Relaxed structures: amorphous Si33Se61Te6

A learned potential made each cell by melting and quenching, and DFT then relaxed it at 0 K.

A cell of the glass, with its volume free (61 Se, 33 Si and 6 Te atoms), relaxed in r2SCAN+rVV10:
100
Lattice="14.7203 0 0 0 14.7203 0 0 0 14.7203" pbc="T T T"
Se 8.988 8.314 0.004
Se 1.9 4.847 0.392
Se 8.924 11.905 0.619
Si 3.229 3.003 0.743
Si 11.175 5.669 0.856
Se 4.892 7.485 1.121
Se 5.267 3.999 1.156
Si 3.489 9.284 1.161
Se 13.121 10.404 1.181
Se 11.656 3.469 1.258
Se 1.799 12.304 1.325
Se 5.261 13.02 1.282
Se 7.994 0.569 1.434
Te 8.813 6.27 1.52
Si 3.682 5.58 1.632
Si 8.881 9.859 1.65
Se 12.824 6.741 1.961
Si 3.952 11.364 2.176
Si 7.251 12.229 2.157
Si 0.33 10.69 2.348
Se 2.487 1.769 2.504
Te 1.587 8.544 2.625
Si 12.302 8.852 2.689
Se 6.867 10.035 2.73
Se 11.526 13.801 2.655
Si 9.468 14.695 3.051
Se 10.26 9.479 3.458
Se 3.073 5.422 3.848
Si 3.42 3.158 4.062
Se 8 13.251 4.071
Se 14.558 11.946 4.217
Se 10.078 1.737 4.356
Se 5.636 2.708 4.434
Se 3.85 11.906 4.388
Si 11.926 0.406 4.494
Se 13.581 8.348 4.54
Se 13.951 1.448 4.555
Se 4.679 8.254 5.238
Si 14.385 10.188 5.661
Si 3.634 10.137 5.869
Se 2.466 2.469 6.01
Te 7.114 8.653 6.108
Si 4.667 1.931 6.353
Se 4.874 14.37 6.427
Se 12.034 13.979 6.469
Si 14.023 0.386 6.602
Se 1.573 9.564 6.753
Se 0.922 13.483 6.892
Te 10.218 7.84 6.982
Se 8.374 4.699 7.127
Se 8.252 1.093 7.238
Se 12.942 10.627 7.387
Se 7.995 12.368 7.391
Se 13.941 6.811 7.468
Si 6.679 10.505 7.78
Si 6.704 14.223 7.769
Se 4.437 10.959 7.877
Si 12.475 8.46 8.012
Se 14.12 1.955 8.261
Si 7.404 2.952 8.287
Se 5.125 3.054 8.253
Si 9.688 5.927 8.572
Se 2.19 14.345 8.683
Se 5.365 6.842 8.821
Se 11.448 4.651 9.296
Si 13.157 6.184 9.538
Si 0.471 0.604 9.764
Se 7.618 9.95 9.76
Se 5.93 14.26 9.904
Si 6.914 7.798 10.17
Se 2.273 8.25 10.279
Se 12.508 8.256 10.295
Se 0.003 5.01 10.612
Se 8.783 6.532 10.584
Se 13.493 14.026 10.586
Te 7.916 3.061 10.714
Se 9.699 14.189 10.748
Si 4.137 7.042 10.763
Si 7.672 0.543 10.979
Se 1.685 1.905 11.175
Si 1.306 6.665 11.678
Se 3.223 5.319 11.894
Se 5.81 7.837 12.149
Se 11.937 2.108 12.358
Se 3.043 13.19 12.409
Si 10.601 0.274 12.708
Si 13.857 13.444 12.765
Si 2.05 0.492 12.922
Se 14.606 11.247 12.924
Se 6.921 0.06 13.078
Se 11.354 5.693 13.283
Te 0.11 7.597 13.537
Se 11.752 13.21 13.624
Se 3.328 9.856 13.657
Si 1.963 11.662 13.719
Se 3.834 1.575 13.822
Si 10.907 3.529 13.803
Se 8.636 3.272 13.896
Si 8.737 1.007 14.036
Se 0.171 0.228 14.173

A cell of the glass, with its volume free (61 Se, 33 Si and 6 Te atoms), relaxed in r2SCAN+rVV10:
100
Lattice="14.915 0 0 0 14.915 0 0 0 14.915" pbc="T T T"
Se 4.485 11.447 0.066
Se 7.921 11.525 0.503
Si 10.187 11.694 0.525
Se 3.972 5.334 0.585
Se 7.039 3.056 0.845
Te 10.558 14.169 0.825
Se 6.078 8.38 1.111
Si 5.479 1.41 1.248
Si 13.165 10.224 1.58
Se 14.017 8.116 1.869
Te 14.196 1.312 2.199
Se 10.969 10.339 2.167
Se 6.388 14.501 2.284
Se 2.547 9.511 2.396
Te 3.587 2.021 2.817
Te 1.123 5.152 2.841
Se 2.793 13.307 2.798
Se 12.098 4.634 2.898
Se 14.355 11.405 3.125
Si 14.212 3.69 3.266
Si 0.44 9.341 3.252
Se 9.314 1.824 3.607
Si 4.467 14.695 3.556
Se 5.609 11.02 3.662
Si 3.34 11.258 3.659
Si 10.935 3.33 4.323
Se 7.626 8.164 4.587
Se 0.362 8.303 5.284
Si 5.853 9.444 5.308
Si 8.369 2.772 5.449
Se 12.26 1.935 5.535
Se 6.138 3.282 5.526
Se 14.195 3.304 5.527
Se 10.291 10.502 5.476
Se 14.764 13.988 5.478
Se 9.607 4.682 5.592
Se 4.084 7.979 5.554
Se 5.286 14.34 5.68
Se 2.536 11.402 5.78
Si 2.226 9.216 6.202
Se 2.217 1.738 6.282
Si 8.593 9.239 6.348
Se 11.059 13.831 6.859
Si 0.964 0.06 7.21
Si 3.877 0.428 7.176
Se 6.799 10.365 7.198
Si 13.313 13.61 7.186
Se 8.521 1.38 7.276
Si 11.138 11.599 7.274
Se 9.496 7.559 7.627
Si 6.649 2.619 7.656
Se 6.135 6.309 7.717
Se 13.37 11.342 7.656
Se 2.289 5.509 7.881
Se 1.595 9.156 8.401
Se 2.598 13.872 8.368
Se 14.121 0.214 8.688
Se 5.043 1.508 8.825
Si 4.157 6.461 8.838
Te 7.44 4.583 9.035
Si 10.547 8.878 9.115
Se 12.776 8.441 9.243
Se 9.907 11.049 9.156
Te 3.938 8.946 9.307
Se 12.289 6.113 9.428
Si 2.167 4.79 10.043
Se 1.561 2.609 10.322
Se 4.258 5.27 10.762
Se 13.023 3.026 10.918
Se 9.577 8.041 11.128
Se 0.656 5.818 11.428
Si 11.217 6.316 11.427
Se 3.694 11.606 11.611
Si 0.14 3.628 11.812
Se 9.847 4.593 11.979
Se 11.223 12.685 11.981
Se 10.142 1.066 12.151
Si 11.386 2.95 12.501
Se 6.744 9.613 12.478
Se 4.666 2.783 12.798
Se 12.5 7.341 13.025
Se 6.138 14.246 12.988
Si 10.767 8.841 13.077
Si 4.577 10.137 13.126
Se 6.669 5.871 13.293
Se 3.447 8.171 13.32
Si 4.247 13.021 13.341
Se 13.653 0.119 13.4
Si 11.424 14.511 13.389
Si 11.434 11.087 13.576
Se 2.76 14.65 13.886
Si 4.761 0.859 14
Se 0.607 3.223 14.003
Se 13.577 10.928 14.331
Si 5.604 4.162 14.363
Si 5.07 7.025 14.466
Se 9.36 7.999 14.646
Si 7.548 9.411 14.617
Se 11.851 3.263 14.682
Si 13.759 1.973 14.769

A cell of the glass, with its volume free (61 Se, 33 Si and 6 Te atoms), relaxed in r2SCAN+rVV10:
100
Lattice="14.8348 0 0 0 14.8348 0 0 0 14.8348" pbc="T T T"
Se 0.291 4.291 0.143
Se 13.343 12.534 0.106
Se 8.266 10.202 0.158
Si 9.864 6.814 0.327
Se 11.218 8.701 0.315
Si 2.55 3.961 0.662
Se 11.181 5.059 1.017
Si 6.135 10.135 0.999
Te 11.906 1.271 1.114
Te 3.487 1.724 1.24
Se 0.242 7.938 1.208
Se 5.599 12.315 1.426
Se 8.154 6.503 1.827
Te 3.123 11.864 1.846
Si 0.523 5.76 1.861
Si 12.646 12.58 2.261
Se 2.694 5.399 2.468
Si 9.539 4.881 2.627
Se 10.419 12.919 2.748
Se 8.534 2.843 2.924
Se 5.883 8.88 2.888
Se 12.896 10.426 2.933
Si 13.49 1.063 3.075
Se 0.688 2.124 3.185
Se 9.718 9.085 3.453
Se 13.8 5.534 3.564
Se 14.04 13.777 3.619
Si 10.899 10.989 3.889
Si 7.601 9.265 4.331
Si 3.019 11.786 4.368
Si 14.301 3.506 4.485
Se 12.4 2.249 4.711
Se 10.1 5.286 4.821
Se 0.89 11.064 4.872
Se 3.476 13.958 4.914
Si 8.78 3.44 5.139
Se 4.193 10.185 5.545
Se 1.611 7.451 5.552
Se 12.576 8.1 5.636
Se 7.205 7.56 5.801
Se 7.624 11.047 5.774
Si 2.112 9.604 6.123
Se 11.238 11.673 6.053
Se 6.748 3.743 6.191
Se 0.76 3.701 6.384
Se 6.451 0.02 6.596
Se 9.655 1.915 6.608
Si 14.476 7.418 6.698
Si 11.681 9.687 7.054
Si 2.898 13.916 7.131
Si 7.878 9.246 7.174
Se 0.664 13.41 7.274
Si 7.49 1.918 7.377
Si 14.392 5.229 7.562
Se 12.259 4.482 7.803
Se 9.891 8.82 8.185
Se 2.857 1.067 8.252
Se 1.995 9.806 8.438
Se 4.21 12.444 8.36
Si 14.769 8.915 8.473
Si 6.076 13.743 8.551
Se 13.102 10.402 8.746
Se 6.391 9.206 8.909
Se 8.006 12.515 8.96
Si 0.973 14.827 9.033
Se 0.722 5.206 9.579
Se 14.315 1.568 9.724
Si 7.312 1.8 9.753
Se 9.468 5.018 9.902
Si 11.732 5.067 9.936
Si 7.284 10.822 10.307
Se 5.784 0.228 10.356
Se 9.439 1.232 10.446
Se 12.191 7.234 10.544
Te 14.771 7.38 10.626
Se 6.536 3.733 10.69
Se 0.952 13.461 10.859
Te 4.592 7.342 11.115
Si 9.938 3.272 11.341
Se 9.166 10.152 11.426
Si 14.363 0.232 11.602
Se 12.208 3.569 11.588
Se 5.571 11.268 11.746
Se 3.257 2.664 12.243
Se 12.219 14.48 12.183
Si 5.72 9.114 12.585
Se 2.796 6.445 12.719
Si 6.886 3.212 12.927
Si 8.032 8.984 13.044
Se 8.885 6.845 13.068
Se 3.565 13.841 13.264
Se 9.119 3.432 13.445
Si 3.698 4.48 13.546
Se 0.249 0.971 13.645
Se 6.459 1.137 13.631
Si 4.124 1.022 13.699
Se 5.881 4.921 14.052
Te 13.323 7.662 14.2
Si 13.171 14.723 14.253
Se 4.601 8.99 14.557

A cell of the glass, with its volume free (61 Se, 33 Si and 6 Te atoms), relaxed in r2SCAN+rVV10:
100
Lattice="14.894 0 0 0 14.894 0 0 0 14.894" pbc="T T T"
Si 10.144 3.594 0.214
Se 11.25 13.174 0.238
Si 3.033 3.137 0.316
Si 4.695 0.34 0.837
Se 11.645 1.975 0.798
Se 14.737 5.664 0.85
Si 5.709 12.098 0.782
Se 5.24 2.567 0.863
Si 7.98 10.283 0.92
Si 12.512 6.14 1.093
Se 12.363 8.416 1.133
Se 6.3 6.57 1.623
Se 2.555 0.051 1.732
Si 10.151 8.538 1.686
Se 8.772 3.651 2.073
Se 5.994 10.25 2.06
Se 6.003 13.938 2.148
Si 2.046 2.25 2.247
Se 9.774 10.675 2.313
Se 14.677 2.188 2.441
Te 1.326 9.773 2.627
Si 14.257 4.419 2.714
Si 8.071 5.72 2.815
Se 12.053 4.926 2.953
Te 4.827 4.937 3.064
Te 3.139 11.686 3.339
Se 9.639 7.217 3.501
Se 2.966 2.654 4.353
Se 3.279 6.429 4.524
Se 12.797 9.196 4.553
Si 0.03 10.066 4.732
Se 14.791 5.179 4.793
Te 6.96 5.014 4.964
Se 11.238 2.753 5.213
Si 2.04 4.613 5.195
Se 10.527 13.96 5.242
Se 14.774 12.31 5.292
Se 5.273 9.431 5.683
Se 6.546 12.862 5.716
Se 7.845 1.377 6.147
Se 1.26 8.818 6.245
Si 10.106 1.073 6.281
Se 14.525 1.507 6.649
Si 12.324 9.886 6.679
Se 10.136 10.549 6.76
Si 5.624 11.245 7.043
Si 12.518 2.55 7.12
Se 8.397 7.248 7.133
Si 13.678 11.718 7.199
Si 10.482 12.775 7.192
Si 7.243 14.364 7.29
Si 6.45 8.489 7.401
Se 2.261 4.35 7.468
Si 0.368 3.155 8.034
Se 3.642 11.82 8.049
Se 13.333 4.38 8.237
Se 12.846 8.286 8.237
Si 0.132 9.034 8.223
Se 12.401 13.208 8.335
Se 10.976 1.433 8.374
Se 5.217 6.952 8.565
Se 7.072 10.339 8.569
Se 8.867 13.517 8.67
Te 5.502 0.405 8.834
Se 7.518 3.929 8.898
Si 7.337 6.189 8.878
Se 0.215 11.198 8.895
Se 1.398 7.637 9.505
Si 4.501 13.148 9.703
Se 0.912 1.918 9.91
Se 8.283 6.739 10.883
Si 8.328 4.462 10.974
Se 2.878 13.934 11.124
Se 3.831 4.175 11.203
Se 5.834 12.081 11.245
Se 10.362 3.532 11.361
Si 1.76 3.243 11.547
Si 1.455 8.568 11.589
Se 1.711 10.802 11.727
Se 12.667 11.36 11.908
Se 0.595 5.147 12.073
Se 3.431 7.798 12.443
Si 2.772 5.645 12.596
Se 12.919 0.115 12.673
Se 7.096 3.643 12.716
Si 4.431 13.193 12.672
Si 14.61 10.62 12.843
Se 14.507 8.321 12.942
Si 9.147 2.771 13.159
Se 9.075 0.508 13.302
Se 5.362 0.185 13.532
Te 1.727 1.724 13.563
Si 12.898 12.901 13.577
Si 11.179 0.332 14.162
Se 11.044 5.56 14.341
Se 7.57 11.931 14.305
Se 3.719 11.999 14.509
Se 14.731 12.027 14.64
Se 3.213 5.374 14.842
Se 8.653 8.271 14.879

A cell of the glass, with its volume free (61 Se, 33 Si and 6 Te atoms), relaxed in r2SCAN+rVV10:
100
Lattice="14.5508 0 0 0 14.5508 0 0 0 14.5508" pbc="T T T"
Se 10.19 12.968 0.13
Si 14.512 10.139 0.21
Si 0.897 6.966 0.409
Se 9.443 7.937 0.551
Se 2.747 2.275 0.904
Se 0.275 4.854 0.883
Se 6.676 13.922 0.909
Se 9.389 1.951 1.096
Se 11.339 4.853 1.228
Si 9.529 6.059 1.811
Si 2.109 4.104 2.119
Se 7.604 4.892 2.072
Se 3.962 5.472 2.22
Se 1.868 7.964 2.217
Se 6.91 9.784 2.346
Se 14.095 10.746 2.386
Si 8.969 8.954 2.528
Se 0.384 0.385 2.757
Se 10.61 10.386 3.082
Si 6.985 14.097 3.18
Se 12.987 7.18 3.317
Si 0.103 8.778 3.341
Te 9.429 13.908 3.693
Se 6.125 1.563 3.823
Se 12.415 2.94 3.914
Se 9.456 7.135 4.021
Se 5.314 12.715 3.953
Si 14.379 2.15 4.215
Si 11.428 8.56 4.189
Se 1.659 3.656 4.271
Si 5.959 10.568 4.321
Se 4 9.392 4.363
Se 12.631 12.867 4.462
Si 0.191 13.853 4.725
Se 1.892 12.341 4.768
Se 0.85 8.759 5.5
Te 8.935 3.413 5.662
Si 6.107 1.264 6.103
Se 0.319 0.98 6.214
Si 12.222 11.527 6.239
Si 9.559 14.151 6.24
Se 11.946 9.167 6.288
Si 1.234 10.854 6.339
Se 3.99 0.494 6.535
Se 6.67 10.128 6.45
Si 4.507 9.263 6.581
Te 6.532 3.568 7.012
Se 11.931 4.959 7.086
Se 10.162 12.028 7.058
Se 7.417 14.164 7.054
Se 4.626 7.027 7.193
Te 11.407 0.835 7.415
Si 10.542 3.193 7.602
Se 14.04 11.679 7.652
Se 2.937 10.424 7.859
Te 0.653 6.172 8.017
Se 3.099 3.464 8.211
Si 3.666 1.277 8.648
Si 13.24 4.957 8.948
Si 5.614 7.125 9.271
Se 7.868 7.537 9.328
Se 7.992 11.291 9.625
Se 1.905 0.223 9.653
Se 13.438 2.771 9.679
Se 9.637 3.377 9.737
Se 5.376 0.681 10.059
Si 3.276 4.58 10.224
Se 1.911 6.445 10.202
Se 5.479 5.163 10.436
Se 4.873 8.957 10.418
Si 7.117 9.367 10.5
Si 11.653 3.643 10.84
Se 12.276 5.85 10.838
Se 0.239 10.947 10.868
Si 3.606 14.17 11.048
Se 11.299 9.835 11.241
Se 3.645 11.876 11.199
Se 11.882 13.535 11.204
Si 9.31 11.019 11.497
Si 12.78 11.493 11.776
Se 2.605 3.17 11.894
Se 8.41 0.215 12.249
Si 1.704 11.832 12.423
Si 9.962 13.085 12.407
Se 7.868 9.648 12.639
Se 11.818 2.574 12.871
Se 8.892 4.84 12.96
Se 3.559 0.12 13.264
Se 2.576 7.104 13.423
Te 1.065 14.094 13.355
Se 6.022 2.827 13.801
Si 3.814 3.501 13.816
Se 5.961 6.679 13.871
Se 13.145 11.824 14.014
Se 13.67 8.115 14.096
Si 10.253 3.508 14.229
Se 2.151 10.475 14.202
Si 7.086 4.774 14.354
Si 8.638 0.092 14.527
Si 4.006 5.714 14.498

A cell of the glass, with its volume free (61 Se, 33 Si and 6 Te atoms), relaxed in r2SCAN+rVV10:
100
Lattice="14.8107 0 0 0 14.8107 0 0 0 14.8107" pbc="T T T"
Se 12.406 14.747 0.112
Se 9.167 1.817 0.171
Se 7.625 10.366 0.731
Si 8.1 14.657 0.651
Si 5.764 9.042 0.869
Se 12.17 6.04 1.017
Si 10.716 0.758 1.439
Si 13.614 13.363 1.467
Se 6.001 0.009 1.57
Se 0.219 3.39 1.622
Se 3.962 10.277 1.603
Te 1.297 6.857 1.781
Se 4.097 3.826 1.945
Si 14.072 5.42 2.119
Se 9.534 13.717 2.136
Si 2.004 4.554 2.485
Se 12.559 11.651 2.539
Se 5.976 7.622 2.661
Se 11.688 2.3 2.811
Se 14.595 14.701 3.061
Si 11.428 6.219 3.182
Se 11.057 8.459 3.479
Se 9.384 5.265 3.558
Si 4.679 9.298 3.554
Se 8.073 1.859 3.906
Te 1.928 11.918 3.879
Si 9.973 3.116 4.117
Si 14.272 11.295 4.055
Si 4.18 3.558 4.232
Se 13.227 5.373 4.281
Se 14.46 9.068 4.484
Se 5.663 11.174 4.463
Se 2.108 4.278 4.783
Se 4.678 1.423 4.871
Se 3.287 8.205 4.976
Si 13.344 14.334 4.994
Se 11.054 14.459 5.125
Si 1.687 9.822 5.256
Se 5.852 4.675 5.372
Si 6.579 2.519 5.533
Si 10.252 8.662 5.605
Se 9.858 10.907 5.83
Se 8.134 7.854 5.883
Se 13.725 12.336 5.986
Se 13.926 1.319 6.273
Se 10.737 3.372 6.252
Si 11.643 1.291 6.595
Si 8.159 9.864 6.979
Te 5.888 10.928 6.996
Se 3.014 13.56 7.217
Se 11.615 7.856 7.286
Se 7.287 1.597 7.497
Se 1.372 9.932 7.556
Se 8.161 5.077 8.285
Si 1.778 12.005 8.39
Se 12.172 11.204 8.661
Te 10.908 0.285 8.764
Si 10.986 9.282 9.016
Si 7.268 3.172 9.146
Se 0.003 13.313 9.092
Se 8.725 9.697 9.194
Si 3.739 13.713 9.399
Se 11.221 4.312 9.61
Te 0.118 3.238 9.727
Se 4.501 7.241 9.934
Se 5.2 3.659 9.996
Se 3.208 11.618 10.129
Se 5.839 14.194 10.116
Si 10.465 2.262 10.269
Se 0.879 7.208 10.329
Si 13.597 11.834 10.333
Se 8.071 6.106 10.417
Se 2.578 0.571 10.508
Se 11.824 8.159 10.821
Si 5.888 5.679 10.862
Se 8.299 2.241 10.966
Si 12.844 3.636 11.073
Si 0.611 5.139 11.267
Si 2.832 6.999 11.469
Se 0.114 10.457 11.577
Si 4.388 0.147 11.764
Se 12.513 12.931 12.019
Se 11.774 1.929 12.122
Se 6.439 9.473 12.08
Se 2.583 4.913 12.392
Se 9.681 11.073 12.44
Se 13.571 5.139 12.615
Si 11.004 9.228 12.697
Se 5.247 1.727 13.131
Se 3.023 8.56 13.143
Si 13.716 11.424 13.256
Se 3.924 13.308 13.342
Te 5.94 5.748 13.405
Si 5.252 8.179 13.533
Si 8.232 9.646 13.466
Se 7.637 13.628 13.497
Se 9.533 7.756 13.643
Si 5.631 14.516 14.174
Se 12.582 9.724 14.3
Se 0.322 12.449 14.78
